Relaxed point defects in Th2Ca6HfSc15O32 (Pm)

Each is one defect in a periodic cell, named by the atoms that it adds and removes. Nearby atoms may have rearranged, and its site needn't be the most stable one. Unless it was free, the lattice is the bulk crystal's, which may come from another functional.

One O vacancy (Ca12Hf2O63Sc30Th4, net moment 1.5 μB), relaxed in r2SCAN:
111
Lattice="9.5085 -6.3017 0 -9.5085 -6.3017 0 -9.4849 25.2067 -11.2178" pbc="T T T"
O -9.654 14.189 -10.811
O -9.703 17.306 -10.828
O -9.663 20.482 -10.84
O -9.718 23.637 -10.845
O -12.262 15.756 -10.337
O -2.742 15.753 -10.34
O -12.242 18.917 -10.31
O -2.747 18.915 -10.3
Ca -7.171 11.037 -10.067
Ca -7.17 14.2 -10.117
Ca -7.154 17.336 -10.138
Ca -7.19 20.499 -10.105
Sc -10.24 12.596 -9.663
Sc -13.593 14.183 -9.683
Sc -4.058 14.193 -9.678
Sc -13.571 17.332 -9.669
Sc -4.08 17.332 -9.698
Sc -10.219 18.916 -9.67
Sc -0.73 15.75 -9.647
Sc -10.268 15.752 -9.605
O -5.493 12.615 -9.254
O -15.002 15.765 -9.271
O -5.509 15.757 -9.274
O -5.503 18.907 -9.246
O -8.323 12.605 -8.669
O 1.196 12.597 -8.668
O -8.331 15.752 -8.668
O -8.335 9.451 -8.643
O -10.669 11.035 -8.136
O -1.152 11.037 -8.136
O -10.672 14.164 -8.134
O -1.152 14.166 -8.14
O -3.937 7.872 -7.555
O -13.459 11.024 -7.553
O -3.927 11.014 -7.569
O -3.941 14.191 -7.565
Sc -8.73 14.172 -7.252
Sc -5.49 6.302 -7.184
Sc -8.73 7.869 -7.249
Sc -5.403 9.446 -7.196
Sc -14.931 9.452 -7.18
Sc -8.739 11.021 -7.25
Sc 0.789 11.024 -7.247
Sc -5.474 12.592 -7.186
Th -2.345 6.293 -6.665
Ca -11.831 9.447 -6.702
Ca -2.306 9.45 -6.688
Th -2.327 12.604 -6.657
O 2.741 7.837 -6.455
O -6.762 11.022 -6.455
O -6.764 4.74 -6.441
O -6.769 7.854 -6.421
O -9.41 6.301 -6.036
O 0.078 6.284 -6.042
O 0.276 9.447 -5.955
O -9.199 9.443 -5.923
O -4.388 -0.025 -5.323
O -4.445 6.301 -5.259
O -4.699 3.149 -5.152
O -4.674 9.442 -5.171
O -1.99 1.581 -4.8
O -11.523 4.715 -4.781
O -2.029 4.704 -4.796
O -2.029 7.876 -4.779
Ca -7.101 6.276 -4.557
Ca 2.336 6.257 -4.629
Th -7.122 3.104 -4.481
Th 2.394 3.136 -4.543
Sc -3.98 -1.573 -3.975
Sc -0.65 -0.015 -3.984
Sc -3.996 1.571 -3.961
Sc -10.238 3.146 -4.024
Sc -0.769 3.137 -4.009
Sc -0.673 6.295 -3.985
Sc -3.961 7.898 -3.961
Sc -3.978 4.689 -3.949
O 0.787 -1.529 -3.687
O -8.759 1.51 -3.749
O 0.798 1.578 -3.629
O 0.777 4.69 -3.635
O -5.945 -1.582 -3.098
O 3.594 1.55 -3.061
O 3.583 -1.513 -3.03
O -3.577 -3.146 -2.53
O -3.605 -0.018 -2.536
O 5.906 0.016 -2.509
O -3.559 3.18 -2.548
O -0.751 -3.146 -1.962
O -0.78 -6.342 -1.941
O -0.785 0.024 -1.923
O -0.78 3.126 -1.934
Hf -5.618 0.094 -1.706
Sc 0.884 -4.657 -1.625
Sc -5.507 -3.08 -1.561
Hf 3.991 0.024 -1.582
Sc 0.624 -7.862 -1.503
Sc 3.867 -3.169 -1.523
Sc 0.725 -1.679 -1.549
Sc 0.622 1.564 -1.505
Ca -2.437 -7.889 -1.058
Ca -2.27 -4.716 -1.061
Ca 7.032 -4.719 -1.083
Ca -2.399 -1.566 -1.073
O -7.519 -3.163 -0.893
O 2.031 0.023 -0.884
O 1.997 -6.404 -0.809
O 2.016 -3.061 -0.517
O -4.913 -7.794 -0.375
O 4.57 -7.82 -0.372
O 4.571 -4.757 -0.371
O -4.973 -4.731 -0.362
